Relaxed structures: Ag2HgSiSe4

In Ag2HgSiSe4, every Hg atom was replaced by Cu or Zn. Each began in the structure of Ag2HgSiSe4, and the atoms and the lattice relaxed within its symmetry.

Ag2HgSiSe4 (I-42m), relaxed in r2SCAN (VASP):
{"group": "I-42m", "cell": {"a": 5.869, "c": 12.019}, "sites": [["Ag", "4d", 0, 0.5, 0.25], ["Hg", "2a", 0, 0, 0], ["Se", "8i", 0.219, 0.219, 0.6164], ["Si", "2b", 0, 0, 0.5]]}

Ag2HgSiSe4 (I-42m), relaxed in PBEsol (ABINIT):
{"group": "I-42m", "cell": {"a": 5.836, "c": 11.795}, "sites": [["Ag", "4d", 0, 0.5, 0.25], ["Hg", "2a", 0, 0, 0], ["Se", "8i", 0.2216, 0.2216, 0.6187], ["Si", "2b", 0, 0, 0.5]]}

Ag2HgSiSe4 (I-42m), relaxed in vdW-DF-cx (VASP):
{"group": "I-42m", "cell": {"a": 5.87, "c": 11.852}, "sites": [["Ag", "4d", 0, 0.5, 0.25], ["Hg", "2a", 0, 0, 0], ["Se", "8i", 0.2206, 0.2206, 0.6187], ["Si", "2b", 0, 0, 0.5]]}

Ag2HgSiSe4 (I-42m), relaxed in optPBE-vdW (VASP):
{"group": "I-42m", "cell": {"a": 5.991, "c": 12.093}, "sites": [["Ag", "4d", 0, 0.5, 0.25], ["Hg", "2a", 0, 0, 0], ["Se", "8i", 0.2182, 0.2182, 0.6173], ["Si", "2b", 0, 0, 0.5]]}

Ag2HgSiSe4 (I-42m), relaxed in CAM-B3LYP (VASP):
{"group": "I-42m", "cell": {"a": 5.861, "c": 12.266}, "sites": [["Ag", "4d", 0, 0.5, 0.25], ["Hg", "2a", 0, 0, 0], ["Se", "8i", 0.2194, 0.2194, 0.6134], ["Si", "2b", 0, 0, 0.5]]}

Ag2CuSiSe4 (I-42m), relaxed in PBEsol (ABINIT):
{"group": "I-42m", "cell": {"a": 5.469, "c": 12.117}, "sites": [["Ag", "4d", 0, 0.5, 0.25], ["Cu", "2a", 0, 0, 0], ["Se", "8i", 0.2445, 0.2445, 0.6095], ["Si", "2b", 0, 0, 0.5]]}

Ag2CuSiSe4 (I-42m), relaxed in vdW-DF-cx (VASP):
{"group": "I-42m", "cell": {"a": 5.477, "c": 12.262}, "sites": [["Ag", "4d", 0, 0.5, 0.25], ["Cu", "2a", 0, 0, 0], ["Se", "8i", 0.2439, 0.2439, 0.6094], ["Si", "2b", 0, 0, 0.5]]}

Ag2CuSiSe4 (I-42m), relaxed in optPBE-vdW (VASP):
{"group": "I-42m", "cell": {"a": 5.611, "c": 12.426}, "sites": [["Ag", "4d", 0, 0.5, 0.25], ["Cu", "2a", 0, 0, 0], ["Se", "8i", 0.2409, 0.2409, 0.6081], ["Si", "2b", 0, 0, 0.5]]}

Ag2ZnSiSe4 (I-42m), relaxed in r2SCAN (VASP):
{"group": "I-42m", "cell": {"a": 5.56, "c": 12.492}, "sites": [["Ag", "4d", 0, 0.5, 0.25], ["Se", "8i", 0.235, 0.235, 0.6093], ["Si", "2b", 0, 0, 0.5], ["Zn", "2a", 0, 0, 0]]}

Ag2ZnSiSe4 (I-42m), relaxed in PBEsol (ABINIT):
{"group": "I-42m", "cell": {"a": 5.553, "c": 12.21}, "sites": [["Ag", "4d", 0, 0.5, 0.25], ["Se", "8i", 0.2366, 0.2366, 0.6117], ["Si", "2b", 0, 0, 0.5], ["Zn", "2a", 0, 0, 0]]}

Ag2ZnSiSe4 (I-42m), relaxed in optPBE-vdW (VASP):
{"group": "I-42m", "cell": {"a": 5.656, "c": 12.651}, "sites": [["Ag", "4d", 0, 0.5, 0.25], ["Se", "8i", 0.2345, 0.2345, 0.6099], ["Si", "2b", 0, 0, 0.5], ["Zn", "2a", 0, 0, 0]]}

Ag2ZnSiSe4 (I-42m), relaxed in CAM-B3LYP (VASP):
{"group": "I-42m", "cell": {"a": 5.609, "c": 12.552}, "sites": [["Ag", "4d", 0, 0.5, 0.25], ["Se", "8i", 0.2334, 0.2334, 0.6077], ["Si", "2b", 0, 0, 0.5], ["Zn", "2a", 0, 0, 0]]}
